Relaxed structures: amorphous Sb49As9Se42

A learned potential made each cell by melting and quenching, and DFT then relaxed it at 0 K.

A cell of the glass, with its volume free (9 As, 49 Sb and 42 Se atoms), relaxed in r2SCAN+rVV10:
100
Lattice="14.5133 0 0 0 14.5133 0 0 0 14.5133" pbc="T T T"
Se 1.228 14.276 0.122
Sb 3.253 8.506 0.222
Sb 8.534 0.254 0.273
Se 10.983 8.879 0.331
Sb 7.335 9.285 0.388
Sb 12.171 13.49 0.653
Sb 3.743 2.15 1.234
Se 2.87 4.615 1.221
Sb 10.248 5.719 1.44
Se 4.779 13.13 1.461
Se 10.22 3.09 1.616
Sb 6.332 3.396 1.573
Se 9.959 12.473 1.575
Sb 1.576 12.207 1.694
Se 0.458 6.979 1.943
Se 13.589 11.396 2.206
Sb 14.328 4.337 2.269
Sb 6.632 11.354 2.287
Se 8.114 6.161 3.034
Se 4.89 9.597 3.057
Se 7.189 1.519 3.17
Se 13.169 1.598 3.218
As 2.978 1.264 3.627
Sb 3.108 5.792 3.609
Sb 13.166 7.6 3.713
Se 12.265 5.163 3.782
Se 9.214 9.885 3.818
Sb 9.18 3.008 4.034
Sb 4.86 13.92 4.011
Sb 0.321 14.343 4.023
Se 1.237 4.204 4.562
Sb 10.81 0.623 4.653
Se 5.091 4.421 4.679
Sb 9.48 7.496 4.835
Se 2.963 12.178 5.109
Sb 12.685 12.48 5.173
Se 8.645 13.529 5.197
Sb 4.972 10.347 5.54
Se 0.263 7.378 5.752
Sb 3.42 2.685 5.859
Se 3.34 8.411 5.877
Sb 9.841 11.419 5.953
Sb 7.05 7.691 6.41
As 0.805 0.803 6.475
Se 7.37 2.635 6.732
Sb 14.397 10.516 6.659
Se 4.801 0.586 6.91
Sb 13.615 5.433 7.081
Sb 11.377 2.028 7.157
Se 10.072 5.036 7.329
Sb 2.704 13.653 7.424
Sb 11.947 9.252 7.453
Sb 13.037 14.077 7.553
Sb 7.389 5.006 7.82
Sb 8.844 0.876 7.986
Se 8.334 9.095 8.104
Sb 4.113 7.913 8.371
Se 4.726 4.606 8.477
Se 4.323 10.51 8.722
Se 10.557 12.844 8.68
Sb 1.26 4.605 8.944
As 13.023 7.308 8.91
Se 1.593 7.906 8.962
Sb 0.002 12.067 9.15
Se 6.907 12.717 9.317
Sb 1.548 1.752 9.525
Sb 10.775 6.102 9.625
Sb 6.62 10.257 9.91
Sb 11.917 10.905 9.889
As 6.033 1.417 10.251
Se 7.872 5.014 10.323
As 12.193 3.936 10.407
As 8.482 1.455 10.625
Sb 13.868 0.536 10.944
Sb 5.473 3.994 10.922
As 14.142 5.34 10.909
Sb 8.849 13.299 11.023
Sb 1.743 9.427 11.132
Se 3.565 13.343 11.201
Se 9.241 9.131 11.507
Se 2.692 2.64 11.692
Se 5.004 7.444 11.728
Se 13.822 8.874 11.733
Sb 1.206 13.078 12.264
As 2.683 7.232 12.432
Sb 5.052 0.555 12.615
Sb 10.872 7.434 12.63
Sb 11.286 3.575 12.946
Sb 0.793 4.113 12.957
Sb 5.224 9.779 13.021
Se 13.658 2.042 13.135
Se 12.725 11.932 13.138
Se 6.977 13.242 13.128
Se 10.597 0.325 13.217
Se 9.086 5.679 13.49
Sb 9.489 10.772 13.7
Se 7.199 2.514 13.768
As 1.996 10.765 14.001
Se 12.77 5.39 14.131
Sb 13.918 9.887 14.287

A cell of the glass, with its volume free (9 As, 49 Sb and 42 Se atoms), relaxed in r2SCAN+rVV10:
100
Lattice="14.6177 0 0 0 14.6177 0 0 0 14.6177" pbc="T T T"
Se 7.282 0.138 0.117
Se 2.308 1.919 0.236
Sb 12.695 12.635 0.191
Se 5.529 5.93 0.437
Se 9.585 6.616 0.473
Sb 12.866 5.382 0.705
Sb 8.497 12.586 0.904
Sb 12.64 0.707 1.314
Sb 2.215 8.031 1.414
Sb 4.364 11.489 1.465
As 14.428 11.343 1.711
Se 6.77 9.277 1.876
Sb 8.725 3.227 2.143
Sb 13.021 9.115 2.134
Se 10.588 10.124 2.114
Sb 0.751 1.404 2.337
Se 2.931 13.496 2.346
Sb 6.011 0.481 2.473
Sb 0.299 4.284 2.559
Sb 2.93 5.506 2.69
Sb 9.055 8.023 2.682
Se 11.176 3.51 2.887
As 6.632 12.534 2.921
As 11.494 13.813 3.192
As 3.404 9.63 3.27
As 5.454 8.267 3.633
Se 7.838 5.119 3.729
Se 8.202 1.27 3.78
Sb 13.947 12.876 3.831
Se 11.378 6.936 4.206
Sb 3.633 12.516 4.761
Sb 11.191 1.137 4.983
Se 3.048 2.684 5.102
Se 0.004 7.268 5.078
Se 8.68 10.133 5.081
Sb 13.887 4.739 5.23
Sb 2.584 6.827 5.238
Se 13.827 1.592 5.286
Sb 9.977 4.959 5.257
Se 13.651 10.709 5.255
Se 5.189 14.573 5.391
Sb 7.325 12.961 5.559
Sb 5.459 3.169 6.081
Sb 6.573 9.005 6.125
Sb 10.608 8.592 6.21
Se 1.735 13.467 6.307
Se 5.284 5.687 6.506
Sb 1.834 4.406 6.611
Se 10.865 13.727 6.685
Se 8.81 6.872 6.829
Se 5.627 11.403 6.763
Sb 0.245 11.611 7.425
Sb 13.921 0.396 7.627
Se 8.567 2.226 7.602
Se 2.107 9.835 7.989
Se 11.899 6.037 8.129
Sb 13.862 7.802 8.169
Se 4.918 2.829 8.646
Sb 10.14 0.442 8.781
Se 1.186 1.817 8.765
Se 12.225 2.019 8.787
Sb 3.174 0.129 9.102
Sb 14.129 5.125 9.216
Sb 4.354 5.414 9.17
Se 6.625 6.657 9.314
Se 7.982 10.449 9.319
Sb 10.398 9.386 9.728
Se 12.161 12.652 9.842
Sb 7.76 3.291 9.852
Se 1.252 13.132 10.011
Se 4.65 11.222 10.419
Sb 2.136 10.697 10.534
Se 13.34 8.674 10.646
Se 10.268 3.661 10.822
Sb 8.216 12.244 11.173
Se 7.354 1.155 11.299
As 9.734 7.333 11.333
Se 1.58 4.03 11.389
Sb 13.124 14.557 11.397
Sb 12.848 6.236 11.609
Sb 7.074 7.815 11.607
Sb 10.916 11.386 11.738
As 3.438 0.353 11.781
As 5.033 4.337 11.768
Se 3.25 7.391 12.031
Sb 1.234 1.668 12.493
Se 10.847 0.129 12.743
Sb 5.358 1.908 12.797
Sb 4.889 12.232 12.838
Se 14.47 12.949 12.97
Sb 7.133 5.327 13.123
Sb 10.315 2.656 13.176
Sb 2.999 5.136 13.319
Se 12.831 3.473 13.467
Sb 7.348 10.716 13.542
Sb 10.321 8.66 13.623
As 14.535 6.674 13.656
Se 2.846 10.892 13.808
Sb 13.263 9.022 13.874
Sb 4.486 8.299 14.202

A cell of the glass, with its volume free (9 As, 49 Sb and 42 Se atoms), relaxed in r2SCAN+rVV10:
100
Lattice="14.5434 0 0 0 14.5434 0 0 0 14.5434" pbc="T T T"
Sb 0.975 2.901 0.459
Se 2.132 10.763 0.55
Sb 13.535 8.332 0.556
Sb 10.979 10.959 0.762
Sb 13.699 13.621 0.949
Se 6.73 0.582 0.964
Sb 0.874 6.199 1.208
As 6.295 11.097 1.211
Se 9.668 13.044 1.506
Sb 3.698 9.014 1.599
Se 11.695 4.532 1.979
Sb 8.5 6.471 2.011
Sb 10.577 2.198 2.107
Se 7.414 4.04 2.058
As 1.629 13.429 2.124
Se 13.074 1.25 2.302
Se 9.904 9.235 2.418
Sb 4.786 2.498 2.597
Sb 4.945 12.847 2.689
Sb 2.042 1.433 2.806
Se 12.623 11.71 2.772
Sb 14.532 9.686 2.889
Se 2.048 7.591 3.159
Sb 7.791 10.452 3.36
Se 3.643 4.591 3.647
Sb 6.667 7.728 3.935
Sb 10.51 5.744 3.99
Sb 7.212 14.208 4.041
Se 14.266 4.348 4.14
Se 12.818 8.047 4.135
Sb 3.754 10.637 4.076
As 1.514 12.224 4.336
Se 5.64 1.579 4.879
Se 9.195 3.695 4.91
Sb 13.225 14.034 4.983
Sb 1.863 3.237 5.079
Se 10.774 0.359 5.299
As 3.08 13.931 5.34
Sb 14.456 6.556 5.55
Sb 8.635 7.856 6.12
Sb 6.434 4.41 6.501
Sb 9.954 12.719 6.489
Se 14.207 1.331 6.584
Se 7.327 13.642 6.581
Sb 4.75 12.271 6.745
Se 12.758 12.162 6.889
As 4.409 8.206 6.959
Se 1.009 9.572 6.971
Se 12.527 5.827 7.268
Sb 9.925 3.986 7.441
Sb 1.998 0.528 7.536
Sb 6.701 9.568 7.48
Se 7.681 2.427 7.816
As 3.143 10.159 7.778
As 8.108 5.965 7.931
Sb 12.262 8.36 7.861
Se 4.332 4.379 8.079
Se 1.045 12.827 8.478
Sb 1.415 6.15 8.668
Se 10.068 14.037 8.772
Se 10.094 10.558 8.97
Se 4.684 13.536 9.014
Sb 12.964 13.706 8.997
Sb 4.189 6.748 9.217
Sb 0.085 8.597 9.484
Sb 10.145 8.049 9.804
Se 6.926 8.598 9.838
Se 0.16 2.728 9.883
As 3.088 10.131 10.276
Sb 7.579 3.099 10.448
Se 10.125 2.8 10.544
Sb 9.007 12.334 10.571
Sb 2.611 12.797 10.698
Se 3.445 1.614 10.762
Sb 12.752 11.412 10.845
Sb 5.679 10.68 10.946
Sb 0.932 4.805 11.235
Sb 11.698 4.945 11.298
Se 7.335 0.68 11.351
Sb 3.712 4.014 11.73
Se 13.527 7.255 11.76
Sb 13.47 1.559 11.913
Se 10.976 12.851 12.187
Sb 11.361 8.683 12.339
Se 7.869 6.39 12.438
Se 0.115 12.032 12.466
Sb 5.004 0.803 12.695
Se 4.935 8.94 12.755
Se 4.595 12.833 12.979
Se 8.729 10.22 13.124
Sb 0.994 9.229 13.187
As 13.075 3.734 13.283
Sb 10.251 6.217 13.485
Se 0.854 0.668 13.593
Se 2.484 7.017 13.919
Sb 7.122 8.374 14.028
Se 10.147 2.22 14.081
Sb 7.637 2.743 14.28
Se 3.422 3.595 14.312
Sb 7.722 12.869 14.284

A cell of the glass, with its volume free (9 As, 49 Sb and 42 Se atoms), relaxed in r2SCAN+rVV10:
100
Lattice="14.5463 0 0 0 14.5463 0 0 0 14.5463" pbc="T T T"
Sb 9.484 0.462 0.191
Sb 12.115 12.382 0.175
Se 7.443 2.072 0.328
Sb 8.75 4.384 0.38
Se 4.495 3.775 0.474
Sb 13.191 5.225 0.61
Sb 2.427 7.595 0.716
Se 1.541 13.976 0.939
Sb 6.905 10.121 1.078
Se 10.161 11.145 1.335
Se 13.5 8.623 1.423
Sb 14.473 11.069 1.443
Sb 4.876 12.209 1.557
Sb 11 2.225 1.937
Sb 2.315 3.972 2.007
Sb 0.273 1.414 2.134
Se 9.92 7.492 2.123
Se 5.858 8.111 2.375
Se 3.046 10.61 2.559
Se 7.51 5.016 2.776
Se 7.731 13.571 2.924
Se 13.843 4.419 2.965
Sb 12.49 14.475 2.998
Sb 11.627 9.099 3.221
Se 3.002 6.038 3.36
Sb 7.541 2.59 3.676
Se 4.954 2.008 3.801
Sb 10.314 5.54 3.841
Sb 9.793 12.24 3.82
Se 13.876 11.611 3.912
Se 8.303 10.048 4.116
Sb 4.475 9.177 4.253
Sb 0.128 6.723 4.417
Se 2.402 14.145 4.572
Sb 5.909 13.269 4.763
As 1.686 3.143 4.982
Se 12.099 7.248 5.159
Sb 1.624 11.656 5.287
As 13.298 0.902 5.407
As 6.451 10.701 5.448
Sb 4.256 3.871 5.525
Se 9.619 0.162 5.656
Sb 12.223 3.331 5.807
Sb 8.273 6.076 5.835
Se 7.748 3.521 6.133
Se 1.356 8.661 6.079
Sb 1.502 0.956 6.515
Sb 0.169 4.7 6.533
Sb 7.376 14.274 7.21
Sb 11.667 14.285 7.196
Se 0.188 12.294 7.342
Se 4.141 10.66 7.583
Se 4.03 2.199 7.669
Se 3.404 6.195 7.694
As 8.114 11.746 7.743
Se 10.912 9.497 7.827
Se 9.808 5.769 7.935
Se 6.995 8.462 7.928
Sb 0.067 9.709 8.091
Sb 11.465 2.366 8.422
Sb 5.922 6.152 8.52
Se 4.935 13.673 8.885
Sb 2.645 4.038 9.003
Sb 10.445 11.646 9.238
Sb 9.389 7.958 9.317
Sb 6.018 11.274 9.399
Sb 14.096 1.912 9.494
Sb 2.654 9.71 9.516
Sb 7.477 2.202 9.639
Sb 12.825 5.5 9.639
Se 0.497 6.939 9.718
Se 13.226 14.205 10.418
Sb 9.274 0.169 10.592
Se 2.419 12.064 10.579
As 5.37 7.446 10.758
Sb 5.595 0.499 11.026
Se 4.347 3.826 11.02
Se 11.494 6.971 11.236
As 13.611 10.299 11.244
Se 13.772 3.737 11.349
As 7.542 6.397 11.322
Se 9.564 10.683 11.535
As 3.583 6.064 11.762
Se 7.401 13.406 11.913
Se 1.938 0.876 11.953
Sb 7.149 3.822 12.05
Sb 14.323 7.841 12.077
Se 9.896 3.725 12.294
As 10.659 1.477 12.527
Sb 1.026 11.467 12.681
Se 2.321 8.588 12.759
Sb 14.367 14.15 12.793
Sb 11.632 10.01 13.007
Se 5.975 9.333 13.306
Se 4.122 12.36 13.599
Sb 7.581 7.217 13.824
Sb 3.488 0.357 13.953
Sb 4.769 6.17 14.186
Se 1.201 5.339 14.391
Sb 13.089 2.387 14.483

A cell of the glass, with its volume free (9 As, 49 Sb and 42 Se atoms), relaxed in r2SCAN+rVV10:
100
Lattice="14.4966 0 0 0 14.4966 0 0 0 14.4966" pbc="T T T"
Sb 2.449 4.171 0.053
Se 3.441 6.766 0.34
Sb 9.767 8.248 0.571
Se 1.004 1.731 0.695
Se 10.822 5.864 0.743
Se 0.209 5.336 0.84
Se 6.728 4.824 0.853
Sb 13.335 3.108 1.062
Sb 3.259 14.053 1.089
Sb 8.035 0.325 1.411
Se 5.385 12.586 1.401
Sb 10.248 12.987 1.443
Se 9.986 2.119 1.511
Se 8.391 11.082 1.544
Sb 3.883 10.444 1.721
Sb 5.941 7.005 2.061
Se 12.12 9.8 2.141
Se 1.844 12.025 2.122
Sb 5.794 2.899 2.431
As 3.324 3.995 2.685
Sb 9.341 5.032 2.77
Se 13.66 13.755 2.845
Se 0.981 8.76 3.155
Sb 13.353 7.13 3.516
Sb 1.971 1.778 3.603
Se 8.164 7.245 3.583
Sb 9.331 10.201 3.837
Se 14.188 2.973 4.03
As 4.643 5.665 4.053
Sb 13.156 11.48 4.121
Sb 7.745 14.212 4.29
Se 5.13 0.113 4.376
Sb 12.543 0.94 4.484
Se 11.36 4.986 4.538
As 10.648 12.489 4.675
Se 8.684 2.019 5.05
Sb 6.773 3.908 5.032
Se 7.096 10.712 5.098
Se 0.392 5.896 5.384
Se 4.033 7.626 5.362
Se 12.363 8.63 5.495
Sb 1.495 8.235 5.621
Se 2.624 2.35 6.171
Sb 5.161 1.82 6.339
Sb 2.861 11.897 6.332
Sb 10.715 6.744 6.453
Se 0.281 12.535 6.496
Sb 14.173 0.588 6.929
Sb 8.344 9.492 7.156
Sb 9.981 11.858 7.167
Sb 4.275 5.282 7.584
Sb 8.229 14.221 7.739
Se 11.757 0.115 7.838
Se 13.301 3.561 8.005
Sb 13.048 6.163 8.049
Se 6.227 12.632 7.965
Se 6.11 7 8.143
Se 2.891 10.131 8.223
Sb 3.857 13.904 8.327
Se 8.803 4.407 8.427
Sb 12.362 10.771 8.406
As 1.91 6.25 8.461
Se 11.017 8.661 8.821
Sb 1.257 3.644 8.996
Se 1.346 0.417 9.758
Sb 6.872 9.911 9.752
Se 4.325 3.895 9.908
Sb 7.219 5.633 10.14
Sb 5.327 1.451 10.206
Se 9.001 0.05 10.281
Sb 10.367 3.492 10.317
Se 11.51 5.909 10.32
Sb 3.588 11.722 10.258
Sb 0.736 12.418 10.414
Sb 11.621 14.278 10.439
Se 11.613 11.684 10.723
Sb 8.723 7.968 10.96
Sb 2.233 6.727 11.07
As 0.045 8.244 11.495
Sb 0.822 4.337 11.816
Sb 2.924 1.364 11.9
Sb 8.022 11.556 11.903
As 4.63 9.142 12.001
Se 8.852 4.164 12.249
Se 6.002 13.225 12.165
Sb 13.108 6.121 12.448
Sb 6.943 1.154 12.652
Sb 4.916 6.564 12.707
Se 0.492 13.104 12.893
Se 12.644 2.753 12.97
Se 11.152 9.136 13.027
As 2.896 13.376 12.97
Sb 10.283 1.725 13.444
As 7.513 7.762 13.396
As 6.445 9.96 13.528
Sb 2.781 10.357 13.539
Se 11.212 13.66 13.631
Se 4.861 1.764 14.065
Sb 0.518 8.644 14.121
Sb 12.915 10.67 14.308

A cell of the glass, with its volume free (9 As, 49 Sb and 42 Se atoms), relaxed in r2SCAN+rVV10:
100
Lattice="14.4671 0 0 0 14.4671 0 0 0 14.4671" pbc="T T T"
Se 7.956 4.701 0.053
As 8.99 12.702 0.093
Se 6.429 1.267 0.488
Sb 6.374 13.101 0.501
Sb 9.136 10.027 0.553
Sb 2.169 8.422 0.696
Se 2.734 11.002 0.742
As 1.599 5.27 1.039
Se 6.438 9.902 1.185
Sb 13.112 11.083 1.265
Sb 10.136 4.853 1.518
Sb 5.702 6.768 1.715
Se 10.013 7.386 1.761
Se 14.026 8.734 1.856
Se 5.138 4.185 2.042
As 13.319 2.551 2.335
Sb 13.625 5.185 2.276
Sb 1.361 1.735 2.657
Se 3.633 7.815 3.005
Sb 10.465 13.516 2.967
Se 9.11 2.033 3.097
Sb 3.958 10.889 3.065
Se 11.287 10.991 3.129
Sb 2.767 4.253 3.218
Se 3.487 13.599 3.233
Sb 6.909 0.862 3.676
Se 8.074 12.953 3.945
Sb 0.965 13.327 4.038
Se 7.549 7.898 4.425
Se 0.236 5.276 4.644
Sb 10.232 8.102 4.636
As 1.821 10.8 4.749
Se 10.795 5.527 4.778
Sb 0.756 8.046 4.788
Sb 11.112 2.076 5.048
Sb 7.058 4.641 5.059
Se 11.746 14.03 5.201
Sb 4.405 5.672 5.933
Se 5.754 10.789 5.9
Se 6.674 2.196 6.021
Se 13.02 8.497 6.036
Sb 4.157 13.873 6.073
As 1.532 0.233 6.324
Sb 13.578 3.08 6.63
Sb 6.19 8.306 6.581
Sb 13.836 11.085 6.946
Sb 3.351 11.252 6.894
Sb 3.447 3.1 7.005
Se 2.158 7.801 7.048
Se 10.104 9.172 7.237
Sb 11.381 4.902 7.251
Se 8.214 5.562 7.284
As 10.178 2.499 7.578
Sb 8.445 12.186 7.618
Sb 1.152 4.479 8.112
Se 0.825 13.272 8.098
As 4.776 4.91 8.452
As 12.341 1.794 8.631
Sb 7.229 0.179 8.701
Sb 0.487 9.018 8.661
Sb 8.148 8.462 8.757
Se 10.604 13.16 8.809
Se 4.839 13.614 8.847
Sb 7.247 3.986 9.176
Sb 11.929 10.947 9.199
Se 7.429 10.833 9.58
Sb 3.096 1.138 9.672
Sb 13.225 6.242 9.909
Se 4.363 8.228 10.249
Se 0.921 3.024 10.262
Sb 3.047 5.928 10.376
Sb 2.547 10.108 10.431
Sb 12.537 3.445 10.792
Se 9.811 3.774 10.803
Se 6.834 5.833 10.986
Se 13.767 11.775 10.988
Se 4.963 2.225 11.137
Se 11.413 7.691 11.147
Sb 14.289 14.309 11.142
Se 2.362 13.95 11.534
Sb 7.496 14.148 11.537
Se 11.068 0.153 11.922
Sb 9.659 12.37 11.954
Sb 9.2 5.875 12.241
Sb 0.512 6.528 12.232
Se 1.09 9.111 12.416
Se 5.567 12.678 12.533
Sb 4.308 4.361 12.592
Se 8.313 9.095 12.658
Sb 8.153 2.208 13.213
Sb 5.767 9.567 13.184
As 1.709 3.715 13.576
Se 11.66 10.327 13.645
Sb 12.461 7.611 13.699
Se 11.66 4.953 13.807
Se 4.532 7.191 13.843
Se 14.388 0.028 13.993
Sb 13.144 2.51 14.07
Sb 10.633 0.981 14.342
Sb 2.308 1.186 14.458
